Relaxed structures from a DFT study of an O vacancy near the interface of amorphous Al2O3 on amorphous In3GaZn2O8

They can include metastable forms and reference structures, such as a clean host or a free molecule. Learned potentials proposed many of the starting structures, and made any amorphous part.

A periodic cell (Al104Ga20In60O315Zn40), relaxed in HSE06:
539
Lattice="11 11 0 -11 11 0 0 0 26.1985" pbc="T T T"
O -3.452 9.508 0.2
O 0.307 10.042 0.2
Ga -5.858 16.107 0.162
O 0.351 21.073 0.189
O 7.509 9.34 0.292
In -2.884 3.513 0.418
In -2.829 14.624 0.482
O 5.544 6.966 0.644
O -5.502 7.309 0.611
In 2.397 3.655 0.686
In 2.578 14.784 0.687
Zn 6.946 11.155 0.763
Zn -7.365 11.348 0.774
Zn -3.972 11.256 0.846
Zn 3.556 11.311 0.783
O -1.803 5.131 1.043
Ga -5.271 5.467 1.002
O 5.98 14.078 1.027
O -5.054 14.308 1.024
In 3.405 7.467 1.131
O 1.251 7.712 1.149
In -1.638 9.075 1.073
In 3.409 18.507 1.124
In -1.586 20.128 1.093
O -1.992 16.335 1.179
O 1.252 18.699 1.151
O 3.664 5.218 1.316
In 0.036 6 1.429
O 3.885 16.264 1.383
In 0.011 16.989 1.547
Zn -0.053 2.322 1.65
Zn 0.086 13.428 1.633
O -1.918 2.228 1.682
O -7.756 9.708 1.744
O 3.247 9.642 1.766
O -1.792 13.408 1.758
O -7.728 13.05 1.914
O 3.284 13.012 1.887
Zn -9.69 9.738 1.981
Zn 1.304 9.701 1.959
O 0.93 3.914 2.279
O 1.063 15 2.298
O -1.594 7.484 2.401
O 5.871 11.039 2.378
O -5.15 11.22 2.385
O -2.17 10.553 2.505
Zn -3.043 17.27 2.49
O -1.479 18.56 2.455
O 8.879 10.503 2.593
O -10.172 11.765 2.602
O 0.881 11.789 2.561
O -4.529 5.69 2.738
Zn -2.581 5.705 2.733
In 5.416 13.029 2.689
In -5.611 13.223 2.695
O 3.884 7.245 3.137
O -7.043 7.333 3.135
Zn 4.134 5.243 3.354
Ga -0.682 11.097 3.442
Zn 4.269 16.075 3.379
Zn -2.131 2.693 3.53
Ga -8.683 12.528 3.478
Ga 2.382 12.551 3.489
O 0.523 6.484 3.6
O 0.193 9.433 3.618
In 4.246 9.449 3.614
In -6.752 9.455 3.587
Ga 10.3 11.023 3.637
Zn -2.056 13.803 3.625
O 0.631 17.489 3.693
O 0.288 20.422 3.7
O -3.811 13.024 3.908
O -1.61 4.488 4.028
O 7.192 12.889 3.952
O 4.843 14.385 4.04
Ga -0.842 7.723 4.111
O -6.176 14.622 4.068
O -4.846 8.99 4.15
In 7.253 10.707 4.179
In -3.75 10.774 4.16
Ga -0.735 18.7 4.197
In 0.608 4.412 4.315
Zn 2.27 7.089 4.299
O -7.534 11.325 4.302
O 3.548 11.352 4.301
O 6.074 9.026 4.377
O -1.292 15.39 4.361
In 0.805 15.43 4.408
Zn 2.439 18.038 4.352
In 6.507 6.93 4.536
O -0.925 1.527 4.623
In -4.605 6.964 4.591
O -0.984 12.419 4.602
O 2.639 5.255 4.788
O 2.91 16.215 4.756
O 1.775 2.593 4.883
O 1.788 13.55 4.901
O -2.496 7.149 5.001
O 2.876 8.696 5.209
O -2.354 18.184 5.151
O -7.988 8.674 5.278
Zn 1.123 9.495 5.386
Zn 1.278 20.489 5.417
O 8.906 10.223 5.545
O -2.257 10.187 5.644
In -4.705 13.885 5.599
In 6.265 13.911 5.567
O -4.203 5.027 5.654
O -4.169 15.973 5.709
O -0.208 8.099 5.884
Zn -6.722 11.54 6.049
O -4.713 11.539 5.964
O 6.375 11.572 6.045
O -0.055 19.109 5.979
In -2.09 5.002 6.05
Zn 4.342 11.625 6.059
In -2.125 15.998 6.108
In 3.068 3.951 6.246
O 5.188 6.963 6.225
O 0.076 4.87 6.281
O -5.742 7.044 6.356
Zn 1.146 1.618 6.519
In -1.791 12.062 6.502
In 9.117 12.112 6.468
Zn 1.186 12.589 6.528
In 2.903 15.082 6.501
O 0.909 15.875 6.517
O -6.53 13.449 6.555
O 4.459 13.539 6.595
O -2.918 2.997 6.74
O -2.92 13.924 6.758
In -2.159 8.422 6.856
O -9.771 10.692 6.885
O 1.035 10.663 6.874
In -2.007 19.443 6.867
Zn 0.339 6.588 7.059
In 3.909 8.278 7.067
Zn 0.519 17.596 7.129
In -7.06 8.314 7.196
Zn -5.168 5.473 7.316
Zn -5.167 16.504 7.301
O -0.401 13.243 7.373
O -0.414 2.039 7.507
O -1.697 6.428 7.635
O 4.324 10.309 7.574
O -6.674 10.356 7.645
O -1.478 17.267 7.641
O 2.106 2.859 7.757
O 1.775 7.758 7.843
O 7.256 8.734 7.942
O 2.159 13.629 7.894
O 1.888 18.847 7.937
In 6.463 10.742 7.993
In -4.544 10.805 7.983
O 4.157 4.738 8.081
O -3.806 8.811 8.069
O 4.131 15.787 8.149
Ga 0.925 9.459 8.229
Ga 0.976 20.514 8.241
O -2.609 11.587 8.404
O 8.38 11.557 8.393
In 4.061 13.491 8.71
In -6.996 13.563 8.678
O -0.817 9.126 8.808
In -3.219 13.787 8.845
In 7.774 13.789 8.842
O -0.779 20.12 8.768
O -4.205 4.811 8.924
O -5.048 12.743 8.891
O 5.984 12.697 8.936
O -4.158 15.863 8.906
In 0.351 3.028 9.11
In 0.381 13.993 9.106
Zn -2.408 5.612 9.249
O 4.408 8.002 9.163
O -6.586 8.116 9.317
Zn -2.313 16.568 9.261
O -1.582 3.86 9.712
Zn 2.263 7.492 9.786
In 6.579 8.105 9.806
O 1.868 9.624 9.811
In 4.004 10.052 9.836
O -1.567 14.806 9.752
O -9.18 9.709 9.88
In -7.041 10.17 9.894
Zn 2.292 18.565 9.873
In 4.824 5.223 10.042
In -4.44 8.236 9.98
O 3.401 12.013 10.047
O -7.744 12.127 10.001
O 6.119 10.125 10.141
In 4.818 16.222 10.087
O -4.931 10.29 10.236
In -1.72 11.085 10.199
In 9.236 11.113 10.207
O -0.057 12.232 10.23
Ga -0.843 19.075 10.342
O -0.161 1.352 10.374
O 1.785 3.77 10.397
O -2.513 7.202 10.429
Ga -0.859 8.048 10.352
O 1.783 14.789 10.411
O -2.478 18.189 10.382
O 0.52 6.912 10.64
Zn 1.608 11.435 10.632
Zn -9.507 11.48 10.687
O -6.379 14.276 10.691
O 4.602 14.268 10.718
O 0.535 17.952 10.663
Zn -5.034 12.602 10.902
O -3.023 12.668 10.894
Zn 5.932 12.657 10.942
O 7.949 12.696 10.898
O 3.204 6.329 11.037
O 6.006 6.532 11.128
O 3.202 17.338 11.077
O -4.995 6.517 11.171
O -1.175 9.51 11.531
Ga -8.014 13.799 11.538
O -1.174 20.534 11.513
Ga 2.964 13.834 11.569
In -1.773 2.973 11.867
In 1.41 5.328 11.852
In -1.823 13.998 11.89
In 1.396 16.345 11.851
O 3.72 9.524 12.012
O -7.285 9.563 12.041
Zn -3.156 17.437 12.143
Zn -3.145 6.387 12.162
In -6.527 7.51 12.296
In 4.472 7.484 12.287
O -8.903 12.354 12.323
O 2.087 12.365 12.29
O -0.181 15.008 12.436
O -0.173 4.023 12.452
O -3.041 4.534 12.646
O -3.067 15.575 12.626
O -4.766 8.589 12.675
O 5.348 12.215 12.71
O -5.667 12.257 12.689
O 2.903 4.127 12.825
O 6.201 8.546 12.752
Zn 5.498 10.331 12.819
Zn -5.492 10.37 12.792
O 2.891 15.151 12.851
O -0.976 1.423 13.319
Ga -1.103 8.964 13.309
O -0.984 12.416 13.291
Ga -1.087 19.984 13.299
O -2.332 7.581 13.522
O -2.314 18.604 13.497
Ga 0.844 1.463 13.616
In 2.444 9.437 13.645
Ga 0.834 12.458 13.583
In -8.545 9.465 13.674
O 0.613 19.405 13.748
O 0.599 8.388 13.755
O 0.885 5.677 14.027
O 3.386 7.518 14.001
O 0.863 16.691 14.002
O 3.411 18.547 14.017
Al -0.052 4.23 14.178
Ga 5.904 13.028 14.228
Ga -5.108 13.061 14.21
Al -0.051 15.23 14.157
Al -3.49 4.202 14.314
O -5.328 14.903 14.272
O 5.674 14.873 14.266
Al -3.49 15.226 14.298
Zn 3.833 4.482 14.366
Zn 3.848 15.475 14.382
O 1.35 10.968 14.545
O -3.297 13.426 14.452
O 7.704 13.411 14.498
In -3.901 8.519 14.584
In 7.123 8.523 14.601
O -9.661 10.971 14.58
O -4.671 10.456 14.683
O 6.359 10.472 14.696
O 0.937 13.894 14.728
O 0.936 2.898 14.756
O -1.599 9.942 14.82
O 9.415 9.943 14.825
Al 0.73 7.094 14.964
Al 0.733 18.102 14.95
O -1.547 4.483 15.101
O -1.555 15.491 15.057
In -1.861 12.09 15.198
In 9.149 12.085 15.22
O -3.727 5.682 15.386
O -3.72 16.7 15.375
O -7.958 9.381 15.746
O 3.044 9.377 15.716
Al 3.621 7.628 15.843
O 4.034 5.768 15.905
O -0.812 7.261 15.874
Al -7.377 7.632 15.86
O -5.389 7.678 15.945
O 5.606 7.679 15.941
O -5.751 12.579 15.933
O 4.038 16.77 15.915
O -0.808 18.265 15.863
Al -2.044 5.976 15.983
O 5.247 12.572 15.952
Al -2.03 16.972 15.962
O 1.906 6.88 16.229
Al 1.81 10.535 16.247
O 1.907 17.876 16.214
O 3.003 3.527 16.292
Al -1.257 8.972 16.3
Al -9.194 10.532 16.279
Al -4.859 11.067 16.299
Al 6.156 11.071 16.313
O 3.005 14.529 16.287
Al -1.246 19.973 16.304
Al -5.247 5.855 16.406
Al 5.752 5.855 16.389
Al 1.217 2.646 16.516
Al 1.221 13.649 16.484
O -2.941 8.476 16.617
O 8.066 8.482 16.619
O -0.617 2.066 16.696
Al 2.367 5.189 16.695
O -0.615 13.069 16.666
Al 2.371 16.195 16.703
O -3.174 11.41 16.779
O 7.837 11.406 16.805
O 0.27 9.737 16.917
O -8.95 12.148 16.892
O 2.043 12.149 16.876
O 0.27 20.731 16.948
O 0.638 4.322 17.046
Al -6.466 13.873 16.958
Al 4.533 13.873 16.963
O 0.646 15.316 17.038
O -5.275 15.188 17.226
O 5.718 15.187 17.241
Al -1.231 3.599 17.372
O -5.518 9.85 17.396
O 5.485 9.85 17.396
Al -1.218 14.589 17.374
Al -4.478 8.279 17.491
Al 6.519 8.277 17.476
O -2.102 16.175 17.543
O -2.117 5.184 17.572
O -2.956 13.898 17.803
O 8.033 13.907 17.82
O -7.168 7.755 17.868
O 3.83 7.755 17.852
O -4.383 17.418 17.95
O -4.4 6.417 17.972
Al -3.751 4.471 18.121
Al -3.732 15.468 18.084
O -8.43 10.274 18.235
O 2.572 10.27 18.207
Al -6.936 9.411 18.337
Al 4.06 9.408 18.317
Al -3.088 12.245 18.33
Al 7.913 12.255 18.345
O 2.524 5.307 18.449
O -6.803 13.042 18.457
O 4.188 13.045 18.46
O 2.531 16.313 18.457
Al 0.806 9.636 18.65
Al 2.526 12.146 18.702
Al -8.466 12.152 18.716
Al 0.816 20.638 18.686
O 1.414 2.585 18.807
O 1.419 13.584 18.818
Al 2.657 6.977 18.913
Al 2.685 17.974 18.957
Al 1.073 4.383 19.072
O 1.285 8.019 19.138
O -4.537 11.633 19.149
Al 1.087 15.382 19.081
O -0.81 3.513 19.175
O -4.212 8.556 19.248
O 6.795 8.56 19.229
O 6.454 11.64 19.153
O -0.806 14.507 19.174
O 1.306 19.016 19.165
O -0.878 9.114 19.256
O -0.865 20.114 19.292
O -1.678 11.907 19.354
O 9.309 11.917 19.38
O 0.026 16.775 19.441
Al -0.127 1.875 19.543
O 0.019 5.774 19.456
Al -0.121 12.867 19.542
O -10.249 11.222 19.576
O 0.776 11.213 19.554
Al -3.825 6.826 19.702
Al -3.806 17.835 19.667
O -3.52 15.758 19.838
O -3.541 4.764 19.878
Al -1.597 5.062 19.929
Al -0.37 7.461 19.901
Al -1.577 16.057 19.932
Al -0.357 18.457 19.908
O -2.108 6.831 20.025
Al -5.934 12.565 19.963
Al 5.059 12.582 19.967
O -2.1 17.822 20.027
O -6.506 9.389 20.132
O 4.499 9.383 20.119
Al 6.352 10.028 20.244
Al -4.649 10.019 20.28
Al -1.539 10.378 20.251
Al 9.464 10.386 20.268
O -7.678 11.922 20.406
O 3.313 11.913 20.397
O 3.368 6.817 20.515
O 3.401 17.802 20.558
O 5.883 6.413 20.814
O 1.809 4.323 20.905
O -5.103 6.415 20.891
O 1.805 15.336 20.917
O 7.936 10.218 21.04
O 5.879 13.85 20.997
O -5.103 13.855 20.962
O -3.052 10.254 21.052
Al 4.777 7.791 21.233
Al -4.867 15.653 21.227
O 0.431 1.93 21.283
Al -6.207 7.802 21.299
O 0.43 12.901 21.278
Al 6.096 15.655 21.34
Al 3.782 10.528 21.443
Al 0.959 11.18 21.442
O -5.458 11.396 21.361
O 5.529 11.382 21.356
O -8.96 9.845 21.547
Al -7.245 10.514 21.463
Al -10.078 11.214 21.479
O -1.223 4.655 21.617
Al 2.899 5.53 21.612
O 0.119 7.443 21.616
O 2.095 9.799 21.556
O -1.153 15.64 21.61
O 0.122 18.448 21.622
O -0.59 10.405 21.712
Al 2.91 16.522 21.657
O 10.37 10.446 21.759
O -4.859 8.827 21.945
O 6.117 8.778 21.948
Al 1.333 3.133 22.112
Al 1.345 14.104 22.093
O 4.354 4.658 22.194
O 4.315 15.587 22.232
Al -4.5 12.684 22.307
Al 6.467 12.662 22.333
Al 1.669 8.137 22.395
Al 1.661 19.181 22.392
Al 0.041 5.767 22.507
Al 0.086 16.772 22.509
O 3.619 8.113 22.62
O -7.417 8.291 22.587
Al -3.479 9.621 22.64
Al 7.501 9.573 22.617
O -2.856 13.342 22.731
O 8.124 13.288 22.704
O -3.803 15.913 22.689
O 1.824 6.279 22.799
O 1.846 17.326 22.813
O -3.879 4.864 22.862
Al -2.229 4.133 22.98
O 2.73 13.392 23.004
Al -2.173 15.147 22.971
O -8.264 13.518 23.079
O 0.534 4.051 23.34
O 3.943 10.855 23.267
O -7.066 10.959 23.259
O -2.048 8.949 23.444
Al -0.562 10.026 23.413
O 0.995 11.39 23.408
O -9.987 11.463 23.436
O 0.619 15.055 23.351
O -2.085 19.907 23.449
Al -0.617 20.995 23.44
O 6.919 11.021 23.528
O -4.04 11.113 23.525
Al 4.097 14.394 23.527
Al -6.855 14.493 23.507
O -1.275 5.907 23.738
O -5.477 13.391 23.657
O 5.533 13.376 23.697
O -1.257 16.902 23.718
O 0.707 8.796 23.859
Al 2.626 11.822 23.861
Al -8.362 11.919 23.873
O 0.688 19.823 23.86
O -6.071 6.45 24.111
Al -4.441 16.738 24.092
Al -4.505 5.818 24.243
Al -6.931 7.92 24.226
Al 4.065 7.762 24.256
Al 5.351 10.648 24.323
Al -5.639 10.831 24.308
Al -2.395 12.616 24.305
Al 8.573 12.575 24.279
O 4.91 6.225 24.38
Al -1.822 7.421 24.378
Al -1.815 18.394 24.391
O -1.175 11.354 24.549
O -1.726 3.365 24.614
O 9.815 11.336 24.561
O -1.667 14.397 24.629
O -3.529 7.216 24.769
O 5.314 8.95 24.834
O -5.701 9.142 24.786
O -3.522 18.082 24.77
Al -0.007 3.841 24.981
Al 0.073 14.804 24.985
Al 0.534 0.605 25.342
O 3.95 14.327 25.307
O -6.916 14.617 25.326
O -4.374 15.457 25.295
O 2.742 7.966 25.367
Al 0.515 11.572 25.364
O 2.742 19.055 25.357
O 2.322 11.54 25.529
Al -5.242 13.543 25.508
Al 0.937 8.381 25.626
O -8.646 11.701 25.556
O 7.416 12.718 25.607
Al 5.586 13.402 25.572
Al 0.945 19.395 25.634
O -4.382 4.804 25.674
O -3.508 12.795 25.686
O -0.818 7.766 25.774
Al -4.517 8.292 25.783
O 5.13 11.622 25.79
O -5.842 11.807 25.778
O -0.829 18.808 25.774
O 0.419 2.326 25.875
Al 6.484 8.086 25.863
O 0.448 13.286 25.86
O 0.939 4.932 25.977
O 0.905 15.925 26.044
